Relaxed point defects in Hf7ZrO16 (P-1)

Each is one defect in a periodic cell, named by the atoms that it adds and removes. Nearby atoms may have rearranged, and its site needn't be the most stable one. Unless it was free, the lattice is the bulk crystal's, which may come from another functional.

H in place of one O atom (HHf28O63Zr4, charge -1), loosely relaxed in HSE06:
96
Lattice="5.1109 -3.9382 -7.9499 -6.3198 -8.2262 0.003 -5.5709 4.271 -7.9427" pbc="T T T"
O -4.419 -5.335 -14.985
O -1.253 -1.224 -15.008
O -7.09 -6.085 -14.008
O -3.934 -1.956 -13.984
Hf -3.638 -4.045 -13.623
Hf -0.481 0.066 -13.631
O -2.509 -5.744 -13.025
O 0.637 -1.64 -13.019
Hf -6.609 -5.061 -12.192
Hf -3.427 -0.893 -12.182
O -5.651 -7.082 -12.012
O -2.483 -2.969 -12.012
O -4.502 -4.786 -11.805
O -1.339 -0.669 -11.798
Hf -3.549 -6.813 -11.636
Hf -0.405 -2.718 -11.634
O -1.616 -7.47 -11.047
O -6.981 -3.422 -11.047
O 1.534 -3.359 -11.045
O -3.785 0.773 -11.034
O -7.648 -6.128 -10.793
O -4.475 -1.986 -10.83
Hf -6.522 -7.808 -10.182
Hf -3.369 -3.698 -10.194
O -4.313 -8.179 -10.018
O -9.643 -4.076 -10.04
O -1.138 -4.091 -10.018
O -6.453 0.097 -10.042
O -3.057 -5.785 -9.827
O 0.079 -1.683 -9.806
Hf -0.822 -6.202 -9.662
Zr 2.309 -2.064 -9.651
Zr -6.233 -2.032 -9.738
Hf -3.031 2.061 -9.652
O 0.289 -7.902 -9.083
O -5.081 -3.776 -9.096
O 3.438 -3.782 -9.058
O -1.906 0.332 -9.046
O -5.759 -6.514 -8.804
O -2.598 -2.43 -8.789
Hf -3.813 -7.146 -8.198
Hf -9.147 -3.056 -8.205
Hf -0.659 -3.078 -8.189
Hf -6.005 1.051 -8.205
O -8.208 -5.088 -8.06
O -2.861 -9.199 -8.029
O 0.279 -5.09 -8.024
O -5.05 -0.967 -8.04
O -1.711 -6.932 -7.861
O -7.051 -2.811 -7.815
O 1.434 -2.817 -7.821
O -3.899 1.301 -7.845
Hf -0.758 -8.945 -7.687
Hf 2.387 -4.86 -7.681
Hf -6.102 -4.819 -7.687
Hf -2.956 -0.74 -7.675
O -4.176 -5.446 -7.112
O -1.017 -1.404 -7.057
O -4.86 -8.236 -6.833
O -1.717 -4.167 -6.766
O -10.215 -4.137 -6.812
O -7.048 -0.024 -6.813
Hf -3.718 -9.935 -6.216
Zr -9.079 -5.839 -6.216
Zr -0.601 -5.843 -6.156
Hf -5.924 -1.726 -6.235
O -6.858 -6.227 -6.067
O -3.719 -2.13 -6.065
O 2.889 -3.812 -5.855
O -2.458 0.275 -5.855
O -0.3 -7.939 -5.828
O -5.629 -3.817 -5.835
Hf -3.41 -4.187 -5.654
Hf -0.234 -0.086 -5.685
H -2.588 -6.191 -5.447
O 0.895 -1.766 -5.081
O -2.943 -8.658 -4.858
O -8.307 -4.549 -4.822
O 0.247 -4.48 -4.84
O -5.147 -0.44 -4.837
Hf -6.366 -5.208 -4.248
Hf -3.208 -1.082 -4.235
O -5.428 -7.205 -4.07
O -2.245 -3.042 -4.105
O -4.273 -4.941 -3.885
O -1.099 -0.797 -3.858
Hf -3.26 -6.927 -3.696
Hf -0.149 -2.836 -3.694
O -4.242 -2.171 -2.861
O -7.41 -6.26 -2.84
Hf -6.27 -7.958 -2.254
Hf -3.079 -3.922 -2.319
O 0.345 -1.812 -1.868
O -2.896 -5.965 -1.753
O -2.368 -2.589 -0.866
O -5.531 -6.692 -0.846
